Relaxed surfaces of FeGaAl (P4/nmm)

Miller indices refer to the conventional cell with roughly a = 3.1 Å, c = 8.6 Å. A slab's termination, or an adsorbate's site, needn't be the most stable one. Unless it was free, the lattice is the bulk crystal's, which may come from another functional.

A (110) slab (12 Al, 12 Fe and 12 Ga atoms), relaxed in r2SCAN:
36
Lattice="4.3648 0 0 0 8.2537 0 0 0 24.9915" pbc="T T F"
Ga 1.091 0.712 6.905
Ga 3.274 7.542 6.905
Al 1.091 3.378 7.034
Al 3.274 4.876 7.034
Fe 3.274 2.072 7.091
Fe 1.091 6.182 7.091
Fe 1.091 2.056 9.231
Fe 3.274 6.198 9.231
Ga 3.274 0.73 9.258
Al 3.274 3.34 9.253
Al 1.091 4.913 9.253
Ga 1.091 7.524 9.258
Ga 1.091 0.766 11.413
Fe 3.274 2.074 11.417
Al 1.091 3.35 11.409
Al 3.274 4.904 11.409
Fe 1.091 6.18 11.417
Ga 3.274 7.488 11.413
Ga 3.274 0.767 13.577
Fe 1.091 2.074 13.575
Al 3.274 3.35 13.582
Al 1.091 4.904 13.582
Fe 3.274 6.18 13.575
Ga 1.091 7.487 13.577
Ga 1.091 0.729 15.731
Al 1.091 3.341 15.738
Al 3.274 4.913 15.738
Ga 3.274 7.525 15.731
Fe 3.274 2.055 15.762
Fe 1.091 6.198 15.762
Fe 1.091 2.072 17.898
Fe 3.274 6.182 17.898
Al 3.274 3.379 17.959
Al 1.091 4.874 17.959
Ga 3.274 0.71 18.09
Ga 1.091 7.544 18.09

A (001) slab (8 Al, 8 Fe and 8 Ga atoms), relaxed in r2SCAN:
24
Lattice="4.3406 0 0 0 4.3648 0 0 0 29.1301" pbc="T T F"
Ga 2.17 1.091 7.031
Ga 0 3.274 7.031
Fe 0 1.091 8.294
Fe 2.17 3.274 8.294
Al 2.17 1.091 9.64
Al 0 3.274 9.64
Al 0 1.091 11.214
Al 2.17 3.274 11.214
Fe 2.17 1.091 12.491
Fe 0 3.274 12.491
Ga 0 1.091 13.801
Ga 2.17 3.274 13.801
Ga 2.17 1.091 15.329
Ga 0 3.274 15.329
Fe 0 1.091 16.639
Fe 2.17 3.274 16.639
Al 2.17 1.091 17.916
Al 0 3.274 17.916
Al 0 1.091 19.49
Al 2.17 3.274 19.49
Fe 2.17 1.091 20.836
Fe 0 3.274 20.836
Ga 0 1.091 22.099
Ga 2.17 3.274 22.099

A (102) slab (20 Al, 20 Fe and 20 Ga atoms), relaxed in r2SCAN:
60
Lattice="6.1557 0 0 -0.0343 10.2963 0 0 0 26.1701" pbc="T T F"
Al 0.773 2.264 7.179
Al 3.851 2.264 7.179
Fe 2.299 0.342 7.658
Fe 5.377 0.342 7.658
Ga 2.404 6.356 7.881
Ga 5.482 6.356 7.881
Ga 0.702 8.641 7.863
Ga 3.78 8.641 7.863
Fe 0.82 4.473 8.626
Fe 3.898 4.473 8.626
Al 2.33 2.53 9.334
Al 5.408 2.53 9.334
Al 0.779 0.367 9.632
Al 3.857 0.367 9.632
Fe 2.293 8.778 10.004
Fe 5.371 8.778 10.004
Ga 0.773 6.814 10.259
Ga 3.851 6.814 10.259
Ga 2.329 4.658 10.763
Ga 5.407 4.658 10.763
Fe 0.797 2.668 11.298
Fe 3.875 2.668 11.298
Al 2.338 0.717 11.793
Al 5.416 0.717 11.793
Al 0.77 8.803 11.989
Al 3.848 8.803 11.989
Fe 2.316 6.868 12.368
Fe 5.394 6.868 12.368
Ga 0.789 4.908 12.866
Ga 3.867 4.908 12.866
Ga 2.34 2.804 13.304
Ga 5.418 2.804 13.304
Fe 0.813 0.844 13.802
Fe 3.891 0.844 13.802
Al 2.325 9.206 14.182
Al 5.403 9.206 14.182
Al 0.791 6.995 14.377
Al 3.869 6.995 14.377
Fe 2.333 5.044 14.872
Fe 5.41 5.044 14.872
Ga 0.8 3.055 15.407
Ga 3.878 3.055 15.407
Ga 2.356 0.899 15.911
Ga 5.434 0.899 15.911
Fe 0.802 9.231 16.166
Fe 3.88 9.231 16.166
Al 2.35 7.345 16.539
Al 5.428 7.345 16.539
Al 0.799 5.182 16.836
Al 3.877 5.182 16.836
Fe 2.309 3.239 17.544
Fe 5.387 3.239 17.544
Ga 0.725 1.356 18.289
Ga 3.803 1.356 18.289
Ga 2.393 9.368 18.307
Ga 5.471 9.368 18.307
Fe 0.831 7.37 18.512
Fe 3.908 7.37 18.512
Al 2.356 5.449 18.991
Al 5.434 5.449 18.991

A (103) slab (24 Al, 24 Fe and 24 Ga atoms), relaxed in r2SCAN:
72
Lattice="6.1557 0 0 3.0265 12.3846 0 0 0 24.5272" pbc="T T F"
Ga 2.325 0.915 6.764
Ga 5.403 0.915 6.764
Al 3.85 7.03 6.953
Al 6.927 7.03 6.953
Ga 0.789 3.12 7.116
Ga 3.867 3.12 7.116
Al 2.292 9.315 7.141
Al 5.37 9.315 7.141
Fe 2.316 5.092 7.249
Fe 5.394 5.092 7.249
Fe 3.801 11.369 7.156
Fe 6.879 11.369 7.156
Ga 0.787 0.886 9.143
Ga 3.865 0.886 9.143
Ga 5.364 11.059 9.122
Ga 8.442 11.059 9.122
Fe 2.33 2.881 9.206
Fe 5.408 2.881 9.206
Al 3.864 4.828 9.194
Al 6.942 4.828 9.194
Al 2.313 7.033 9.226
Al 5.391 7.033 9.226
Fe 3.844 9.039 9.174
Fe 6.922 9.039 9.174
Fe 2.352 0.554 11.184
Fe 5.43 0.554 11.184
Al 0.806 2.533 11.16
Al 3.884 2.533 11.16
Fe 3.866 6.734 11.236
Fe 6.944 6.734 11.236
Ga 2.32 8.747 11.177
Ga 5.398 8.747 11.177
Ga 3.849 10.924 11.276
Ga 6.927 10.924 11.276
Al 2.337 4.734 11.363
Al 5.415 4.734 11.363
Al 0.826 0.294 13.164
Al 3.904 0.294 13.164
Fe 3.889 4.475 13.343
Fe 6.967 4.475 13.343
Ga 2.341 6.49 13.251
Ga 5.419 6.49 13.251
Ga 3.87 8.666 13.35
Ga 6.948 8.666 13.35
Fe 5.401 10.679 13.291
Fe 8.479 10.679 13.291
Al 2.357 2.496 13.367
Al 5.435 2.496 13.367
Al 2.377 0.201 15.333
Al 5.455 0.201 15.333
Fe 0.833 2.147 15.321
Fe 3.911 2.147 15.321
Al 3.877 10.38 15.301
Al 6.955 10.38 15.301
Ga 2.376 4.143 15.384
Ga 5.454 4.143 15.384
Ga 3.904 6.354 15.405
Ga 6.982 6.354 15.405
Fe 2.346 8.374 15.353
Fe 5.424 8.374 15.353
Fe 3.874 12.321 17.278
Fe 6.952 12.321 17.278
Ga 2.375 1.909 17.411
Ga 5.453 1.909 17.411
Fe 2.389 6.044 17.371
Fe 5.467 6.044 17.371
Al 3.898 8.098 17.386
Al 6.976 8.098 17.386
Al 5.418 10.383 17.574
Al 8.496 10.383 17.574
Ga 3.917 4.113 17.763
Ga 6.994 4.113 17.763

A (111) slab (20 Al, 20 Fe and 20 Ga atoms), relaxed in r2SCAN with the first 24 atoms held:
60
Lattice="4.3648 0 0 0 17.0685 0 0 0 24.3007" pbc="T T F"
Fe 1.091 4.874 10.214
Fe 3.274 13.409 10.214
Ga 3.274 6.145 10.548
Ga 1.091 14.679 10.548
Ga 1.091 7.612 10.934
Ga 3.274 16.146 10.934
Fe 1.091 0.348 11.268
Fe 3.274 8.883 11.268
Al 3.274 1.585 11.593
Al 1.091 10.119 11.593
Al 1.091 3.086 11.988
Al 3.274 11.62 11.988
Fe 3.274 4.322 12.313
Fe 1.091 12.857 12.313
Ga 1.091 5.593 12.647
Ga 3.274 14.127 12.647
Ga 3.274 7.06 13.033
Ga 1.091 15.594 13.033
Fe 1.091 8.331 13.367
Fe 3.274 16.865 13.367
Al 1.091 1.033 13.692
Al 3.274 9.567 13.692
Al 3.274 2.534 14.087
Al 1.091 11.068 14.087
Fe 1.091 1.552 7.251
Fe 3.274 10.087 7.251
Al 3.274 2.823 7.363
Al 1.091 11.357 7.363
Al 1.091 4.212 7.777
Al 3.274 12.746 7.777
Fe 3.274 5.435 8.164
Fe 1.091 13.969 8.164
Ga 1.091 6.729 8.349
Ga 3.274 15.264 8.349
Ga 3.274 8.085 8.759
Ga 1.091 16.619 8.759
Fe 3.274 0.928 9.079
Fe 1.091 9.463 9.079
Al 1.091 2.134 9.578
Al 3.274 10.669 9.578
Al 3.274 3.646 9.892
Al 1.091 12.18 9.892
Fe 1.091 3.766 14.424
Fe 3.274 12.3 14.424
Ga 3.274 5.033 14.678
Ga 1.091 13.568 14.678
Ga 1.091 6.519 15.204
Ga 3.274 15.054 15.204
Fe 3.274 7.751 15.472
Fe 1.091 16.285 15.472
Al 3.274 0.51 15.835
Al 1.091 9.045 15.835
Al 1.091 1.88 16.228
Al 3.274 10.415 16.228
Fe 3.274 3.214 16.479
Fe 1.091 11.748 16.479
Ga 1.091 4.332 17.001
Ga 3.274 12.866 17.001
Ga 3.274 5.876 17.118
Ga 1.091 14.41 17.118

A (101) slab (16 Al, 16 Fe and 16 Ga atoms), relaxed in r2SCAN:
48
Lattice="6.1557 0 0 3.0607 8.8089 0 0 0 24.7755" pbc="T T F"
Ga 2.305 3.724 6.447
Ga 5.383 3.724 6.447
Al 0.808 0.852 7.19
Al 3.886 0.852 7.19
Fe 3.855 3.271 8.144
Fe 6.933 3.271 8.144
Fe 5.408 7.94 8.104
Fe 8.485 7.94 8.104
Ga 3.846 6 8.634
Ga 6.924 6 8.634
Al 2.339 1.619 9.21
Al 5.417 1.619 9.21
Ga 2.321 4.177 9.875
Ga 5.399 4.177 9.875
Al 3.855 8.36 10.037
Al 6.932 8.36 10.037
Fe 2.345 6.648 10.878
Fe 5.422 6.648 10.878
Fe 0.822 2.355 11.012
Fe 3.9 2.355 11.012
Ga 3.895 4.908 11.866
Ga 6.973 4.908 11.866
Al 2.37 0.623 11.997
Al 5.448 0.623 11.997
Al 3.905 7.316 12.779
Al 6.983 7.316 12.779
Ga 2.381 3.031 12.909
Ga 5.459 3.031 12.909
Fe 2.376 5.584 13.764
Fe 5.454 5.584 13.764
Fe 0.853 1.292 13.898
Fe 3.931 1.292 13.898
Al 5.482 8.388 14.739
Al 8.56 8.388 14.739
Ga 3.954 3.763 14.901
Ga 7.032 3.763 14.901
Al 3.936 6.32 15.566
Al 7.014 6.32 15.566
Ga 2.43 1.939 16.142
Ga 5.508 1.939 16.142
Fe 2.42 4.668 16.632
Fe 5.498 4.668 16.632
Fe 0.868 0 16.672
Fe 3.946 0 16.672
Al 5.468 7.088 17.585
Al 8.546 7.088 17.585
Ga 3.971 4.215 18.329
Ga 7.048 4.215 18.329

A (312) slab (24 Al, 24 Fe and 24 Ga atoms, net moment 0.9 μB), relaxed in r2SCAN:
72
Lattice="9.3368 0 0 4.081 8.854 0 0 0 25.4856" pbc="T T F"
Fe 4.653 5.517 7.155
Ga 2.367 4.222 7.448
Al 3.486 0.498 7.497
Ga 8.254 0.493 7.469
Al 6.834 4.376 7.816
Fe 5.306 8.118 7.934
Fe 10.034 8.384 8.03
Al 4.573 3.166 8.233
Ga 9.284 3.366 8.152
Ga 12.374 6.911 8.38
Al 7.863 7.045 8.62
Fe 7.103 2.164 8.905
Fe 2.444 2.141 8.953
Ga 10.145 6.04 9.131
Al 5.506 6.071 9.39
Ga 9.601 1.066 9.552
Al 4.883 1.014 9.701
Fe 3.4 4.85 9.878
Fe 8.048 4.911 9.893
Al 6.536 8.767 10.193
Ga 11.288 8.77 10.189
Al 5.886 3.696 10.547
Ga 10.553 3.773 10.475
Fe 4.337 7.654 10.84
Fe 9.048 7.611 10.855
Ga 8.196 2.686 11.121
Al 3.466 2.688 11.178
Ga 11.528 6.467 11.424
Al 6.918 6.473 11.562
Fe 1.312 1.521 11.769
Fe 6.019 1.513 11.831
Al 4.476 5.413 12.07
Ga 9.204 5.403 12.107
Ga 8.457 0.393 12.436
Al 3.848 0.335 12.45
Fe 2.316 4.262 12.735
Fe 7.021 4.25 12.751
Ga 10.216 8.119 13.049
Al 5.489 8.177 13.035
Al 4.861 3.099 13.416
Ga 9.469 3.109 13.378
Fe 3.318 6.999 13.654
Fe 8.025 6.991 13.717
Al 2.418 2.039 13.924
Ga 7.145 2.045 14.062
Al 5.871 5.824 14.307
Ga 10.478 5.826 14.365
Fe 5 0.858 14.646
Fe 9.625 0.901 14.631
Al 3.451 4.815 14.938
Ga 8.121 4.739 15.011
Al 6.882 8.599 15.292
Ga 11.467 8.596 15.297
Fe 10.625 3.601 15.592
Fe 5.937 3.661 15.607
Al 4.454 7.498 15.784
Ga 9.072 7.446 15.934
Al 3.831 2.441 16.096
Ga 8.528 2.472 16.355
Fe 6.893 6.371 16.532
Fe 11.57 6.348 16.58
Al 1.474 1.467 16.866
Ga 6.299 1.601 17.106
Ga 9.39 5.146 17.333
Al 4.764 5.346 17.252
Fe 8.64 0.128 17.456
Fe 4.031 0.394 17.552
Al 2.503 4.136 17.67
Ga 6.97 4.29 18.037
Al 5.851 8.014 17.988
Ga 10.419 8.019 18.016
Fe 4.684 2.995 18.331

A (118) slab (24 Al, 24 Fe and 24 Ga atoms, net moment 1 μB), relaxed in r2SCAN:
72
Lattice="4.3648 0 0 0 19.2244 0 0 0 25.8147" pbc="T T F"
Ga 3.274 17.434 7.076
Al 3.274 3.111 7.333
Fe 3.274 0.618 7.46
Al 3.274 5.719 7.891
Ga 3.274 10.946 8.028
Ga 1.091 15.605 7.968
Al 1.091 1.438 8.173
Fe 1.091 18.105 8.28
Fe 3.274 8.252 8.411
Ga 1.091 9.38 8.502
Al 1.091 4.124 8.844
Ga 3.274 13.465 8.808
Fe 1.091 6.718 9.1
Fe 3.274 16 9.112
Al 3.274 18.497 9.496
Al 3.274 1.994 9.81
Ga 1.091 11.698 9.781
Fe 1.091 14.176 10.053
Fe 3.274 4.581 10.155
Al 1.091 16.686 10.346
Ga 3.274 7.027 10.466
Al 1.091 0.161 10.725
Ga 3.274 9.739 10.671
Fe 1.091 2.657 10.99
Fe 3.274 12.233 11.047
Al 3.274 14.689 11.24
Ga 1.091 5.189 11.253
Ga 1.091 7.879 11.661
Al 3.274 17.326 11.835
Fe 3.274 0.624 11.937
Fe 1.091 10.358 11.96
Ga 3.274 3.148 12.199
Al 1.091 12.824 12.169
Ga 3.274 5.812 12.738
Al 1.091 15.456 12.716
Fe 3.274 8.367 12.883
Fe 1.091 17.944 12.931
Ga 1.091 1.275 13.077
Al 3.274 10.856 13.099
Ga 1.091 3.94 13.616
Al 3.274 13.487 13.645
Fe 1.091 6.463 13.878
Fe 3.274 15.954 13.855
Al 1.091 8.985 13.98
Ga 3.274 18.433 14.153
Ga 3.274 1.898 14.562
Al 1.091 11.623 14.575
Fe 3.274 4.431 14.825
Fe 1.091 14.079 14.768
Al 3.274 6.926 15.09
Ga 1.091 16.573 15.143
Ga 1.091 0.061 15.349
Al 3.274 9.626 15.469
Fe 1.091 2.506 15.66
Fe 3.274 12.136 15.762
Al 1.091 5.094 16.005
Ga 3.274 14.614 16.034
Al 1.091 7.814 16.318
Fe 3.274 0.369 16.715
Fe 1.091 10.311 16.703
Al 3.274 2.963 16.971
Ga 1.091 12.846 17.006
Ga 3.274 16.932 17.313
Fe 1.091 18.06 17.404
Fe 3.274 8.207 17.535
Al 3.274 5.65 17.642
Ga 3.274 10.707 17.847
Ga 1.091 15.366 17.787
Al 1.091 1.368 17.924
Fe 1.091 6.469 18.354
Al 1.091 3.976 18.482
Ga 1.091 8.877 18.739

A (116) slab (20 Al, 20 Fe and 20 Ga atoms), relaxed in r2SCAN:
60
Lattice="4.3648 0 0 0 15.4172 0 0 0 25.7438" pbc="T T F"
Fe 3.274 0.761 7.204
Al 3.274 5.83 7.18
Ga 3.274 13.739 7.172
Ga 1.091 9.321 7.796
Al 1.091 1.583 7.984
Fe 1.091 6.817 8.078
Ga 1.091 11.945 8.203
Al 1.091 4.337 8.291
Fe 1.091 14.519 8.254
Ga 3.274 7.735 8.938
Al 3.274 2.622 9.244
Ga 3.274 10.31 9.424
Fe 3.274 12.754 9.423
Al 3.274 15.246 9.405
Fe 3.274 5.165 9.482
Fe 1.091 3.278 10.522
Ga 1.091 5.843 10.461
Ga 1.091 8.525 10.529
Al 1.091 13.467 10.471
Al 1.091 0.761 10.617
Fe 1.091 11.014 10.602
Ga 3.274 3.933 11.624
Al 3.274 11.687 11.644
Fe 3.274 1.43 11.669
Ga 3.274 6.665 11.682
Fe 3.274 9.21 11.702
Al 3.274 14.36 11.869
Ga 1.091 2.166 12.794
Fe 1.091 7.36 12.801
Al 1.091 9.866 12.782
Ga 1.091 4.838 12.949
Fe 1.091 15.062 12.942
Al 1.091 12.556 12.96
Al 3.274 8.062 13.873
Fe 3.274 13.212 14.04
Ga 3.274 0.339 14.061
Ga 3.274 3.072 14.119
Fe 3.274 5.575 14.074
Al 3.274 10.736 14.098
Al 1.091 6.243 15.126
Fe 1.091 11.408 15.14
Fe 1.091 3.726 15.22
Ga 1.091 13.897 15.213
Ga 1.091 1.162 15.282
Al 1.091 8.955 15.271
Fe 3.274 1.839 16.261
Al 3.274 7.177 16.337
Fe 3.274 9.668 16.319
Ga 3.274 12.113 16.318
Al 3.274 4.383 16.499
Ga 3.274 14.686 16.806
Al 1.091 2.668 17.452
Fe 1.091 7.902 17.489
Ga 1.091 10.478 17.539
Fe 1.091 0.187 17.665
Al 1.091 5.421 17.761
Ga 1.091 13.1 17.947
Fe 3.274 6.247 18.539
Al 3.274 1.175 18.563
Ga 3.274 8.686 18.571

A (114) slab (16 Al, 16 Fe and 16 Ga atoms, net moment 0.3 μB), relaxed in r2SCAN:
48
Lattice="4.3648 0 0 0 11.9786 0 0 0 26.0905" pbc="T T F"
Fe 1.091 11.468 7.285
Al 3.274 3.205 7.622
Ga 1.091 9.028 7.607
Ga 1.091 6.475 7.683
Al 3.274 0.551 7.891
Fe 1.091 4.208 8.522
Fe 3.274 10.208 8.598
Al 1.091 1.722 8.987
Ga 3.274 7.808 9.078
Ga 3.274 5.169 9.302
Al 1.091 11.04 9.621
Fe 3.274 2.685 10.059
Fe 1.091 8.674 10.152
Ga 1.091 6.202 10.544
Al 3.274 0.25 10.611
Ga 1.091 3.543 10.95
Al 3.274 9.566 11.006
Fe 3.274 7.113 11.518
Fe 1.091 1.095 11.551
Ga 3.274 4.637 12.029
Al 1.091 10.628 12.194
Ga 3.274 2.015 12.502
Al 1.091 7.956 12.484
Fe 1.091 5.528 13.006
Fe 3.274 11.533 13.084
Ga 1.091 3.068 13.589
Al 3.274 9.105 13.606
Al 3.274 6.433 13.897
Ga 1.091 0.446 14.061
Fe 3.274 3.988 14.539
Fe 1.091 9.948 14.572
Ga 3.274 1.54 15.141
Al 1.091 7.495 15.085
Al 1.091 4.832 15.479
Ga 3.274 10.859 15.547
Fe 3.274 8.387 15.938
Fe 1.091 2.398 16.032
Al 3.274 6.021 16.469
Ga 1.091 11.892 16.788
Ga 1.091 9.253 17.012
Al 3.274 3.361 17.104
Fe 1.091 6.853 17.492
Fe 3.274 0.875 17.568
Al 1.091 4.531 18.2
Ga 3.274 10.586 18.408
Al 1.091 1.878 18.468
Ga 3.274 8.033 18.483
Fe 3.274 5.593 18.805
